Relaxed structures: Fe13Si2

In Fe13Si2, one Si atom in 4 was replaced by Sn or Pb. All runs used one cell of 30 atoms, in which the atoms and the lattice relaxed.

Fe13Si2 (P-1), spin-polarized, relaxed in r2SCAN:
{"group": "P-1", "cell": {"a": 4.039, "b": 6.393, "c": 7.315, "alpha": 104.97, "beta": 90.0, "gamma": 108.4}, "sites": [["Fe", "1a", 0, 0, 0], ["Fe", "2i", 0.0648, 0.1295, 0.3995], ["Fe", "2i", 0.1367, 0.2733, 0.8044], ["Fe", "2i", 0.265, 0.5301, 0.5933], ["Fe", "2i", 0.335, 0.6701, 0.0013], ["Fe", "2i", 0.4019, 0.8038, 0.3993], ["Fe", "2i", 0.4637, 0.9274, 0.7997], ["Si", "2i", 0.202, 0.4041, 0.2042]]}

Fe13Si2 (started in P-1), spin-polarized, relaxed in PBEsol (doubtful: it relaxed to a cell whose proportions differ from the given one's by over 8%):
{"group": "C2/m", "cell": {"a": 11.747, "b": 3.91, "c": 7.271, "beta": 105.57}, "sites": [["Fe", "2a", 0, 0, 0], ["Fe", "4i", 0.0345, 0.5, 0.2], ["Fe", "4i", 0.0662, 0, 0.4014], ["Fe", "4i", 0.0993, 0.5, 0.5982], ["Fe", "4i", 0.1343, 0, 0.8007], ["Fe", "4i", 0.1659, 0.5, 0.9987], ["Fe", "4i", 0.2336, 0.5, 0.4024], ["Si", "4i", 0.1996, 0, 0.1983]]}

Sn substituting for Si in Fe13Si2 (P-1), 1 in 4, spin-polarized, relaxed in r2SCAN:
30
Lattice="-6.1216 2.0364 0.0047 0.0012 8.149 -0.0011 2.0153 -4.0733 -7.1223" pbc="T T T"
Fe -0.009 2.036 -7.117
Fe -4.055 0.019 -5.698
Fe -0.036 0.022 -5.728
Si -2.039 2.036 -5.672
Fe -4.08 4.059 -5.696
Fe -0.059 4.052 -5.731
Sn -2.048 6.113 -5.676
Fe -4.112 2.043 -4.276
Fe 0.008 2.033 -4.273
Fe 0.087 -2.03 -4.223
Fe -2.043 0.066 -4.161
Fe -2.053 4.01 -4.167
Fe -4.194 6.104 -4.224
Fe -2.056 2.039 -2.863
Fe -2.056 6.11 -2.87
Fe 0.016 0.005 -2.834
Fe -4.113 4.063 -2.841
Fe -0.002 4.07 -2.831
Fe -4.111 8.159 -2.832
Si -2.09 -0.006 -1.471
Si -2.053 4.081 -1.456
Fe -4.057 2.037 -1.401
Fe -0.014 2.046 -1.442
Fe -4.054 6.111 -1.419
Fe -0.051 6.103 -1.43
Fe -4.09 4.141 -0.063
Fe -4.117 8.08 -0.061
Fe -1.937 2.04 -0.032
Fe 0.001 4.076 -0.003
Fe -0.071 8.148 -0.05

Sn substituting for Si in Fe13Si2 (P-1), 1 in 4, spin-polarized, relaxed in PBEsol (doubtful: it relaxed to a cell whose proportions differ from the given one's by over 8%):
30
Lattice="-5.9325 1.9745 0.0096 0.0005 7.8996 0.0002 1.9587 -3.9498 -7.0711" pbc="T T T"
Sn -1.99 -1.974 -5.655
Fe -3.95 0.02 -5.65
Fe -0.005 0.017 -5.66
Si -1.994 1.974 -5.658
Fe -3.974 3.932 -5.65
Fe -0.028 3.931 -5.66
Fe 0.066 -1.969 -4.175
Fe -1.982 0.073 -4.152
Fe -3.974 1.977 -4.213
Fe -0.004 1.971 -4.219
Fe -1.996 3.876 -4.157
Fe -4.047 5.92 -4.175
Fe -3.967 0.01 -2.817
Fe 0.014 0.007 -2.827
Fe -1.978 1.978 -2.809
Fe -3.974 3.939 -2.832
Fe -0.009 3.944 -2.82
Fe -1.985 5.922 -2.838
Fe -3.95 1.976 -1.408
Fe 0.004 1.981 -1.43
Si -1.975 3.964 -1.407
Fe -3.951 5.923 -1.433
Fe -0.03 5.918 -1.42
Si -2 7.885 -1.425
Fe -3.953 4.029 -0.061
Fe -3.973 7.82 -0.059
Fe -0.076 7.894 -0.057
Fe -1.889 1.978 -0.046
Fe -5.93 5.928 0.003
Fe -1.977 5.923 0.004

Pb substituting for Si in Fe13Si2 (P-1), 1 in 4, spin-polarized, relaxed in r2SCAN:
30
Lattice="-6.1417 2.0386 0.0059 0.0063 8.1734 -0.0016 2.0213 -4.0837 -7.1473" pbc="T T T"
Fe -0.007 2.042 -7.146
Fe -0.051 4.049 -5.754
Fe -4.073 0.03 -5.72
Fe -0.027 0.036 -5.749
Si -2.041 2.041 -5.697
Fe -4.101 4.057 -5.716
Pb -2.049 6.131 -5.693
Fe -4.122 2.049 -4.293
Fe 0.009 2.038 -4.285
Fe 0.111 -2.032 -4.218
Fe -2.047 0.085 -4.158
Fe -2.059 4.002 -4.166
Fe -4.226 6.116 -4.223
Fe -2.06 2.045 -2.863
Fe -4.122 4.069 -2.852
Fe -2.059 6.127 -2.863
Fe -4.122 0.01 -2.839
Fe 0.015 0.006 -2.841
Fe -0.005 4.082 -2.838
Si -2.106 -0.008 -1.477
Fe -0.004 2.054 -1.451
Si -2.056 4.094 -1.46
Fe -4.07 2.04 -1.417
Fe -4.063 6.126 -1.431
Fe -0.048 6.12 -1.435
Fe -4.101 4.167 -0.078
Fe -4.133 8.085 -0.075
Fe -0.084 8.171 -0.065
Fe -1.919 2.046 -0.043
Fe 0.004 4.089 -0.007

Pb substituting for Si in Fe13Si2 (P-1), 1 in 4, spin-polarized, relaxed in PBEsol (doubtful: it relaxed to a cell whose proportions differ from the given one's by over 8%):
30
Lattice="-5.9505 1.9798 0.0089 0.0025 7.9268 0.0001 1.9629 -3.9628 -7.0943" pbc="T T T"
Pb -1.994 -1.981 -5.675
Fe -3.968 0.03 -5.67
Fe 0.002 0.028 -5.679
Si -2 1.979 -5.674
Fe -3.994 3.934 -5.67
Fe -0.023 3.934 -5.679
Fe 0.082 -1.973 -4.174
Fe -3.987 1.984 -4.225
Fe -0.003 1.976 -4.23
Fe -2.002 3.872 -4.154
Fe -4.075 5.938 -4.177
Fe -1.987 0.089 -4.148
Fe -3.98 0.011 -2.823
Fe 0.016 0.008 -2.833
Fe -1.983 1.985 -2.813
Fe -3.987 3.95 -2.841
Fe -0.01 3.956 -2.825
Fe -1.991 5.941 -2.836
Fe -3.962 1.982 -1.424
Fe 0.011 1.99 -1.44
Si -1.98 3.98 -1.415
Fe -3.965 5.942 -1.445
Fe -0.031 5.936 -1.425
Si -2.012 7.909 -1.439
Fe -1.873 1.986 -0.064
Fe -3.962 4.062 -0.076
Fe -3.987 7.825 -0.072
Fe -0.091 7.919 -0.073
Fe 0.004 3.968 -0.008
Fe -1.983 5.943 0.001
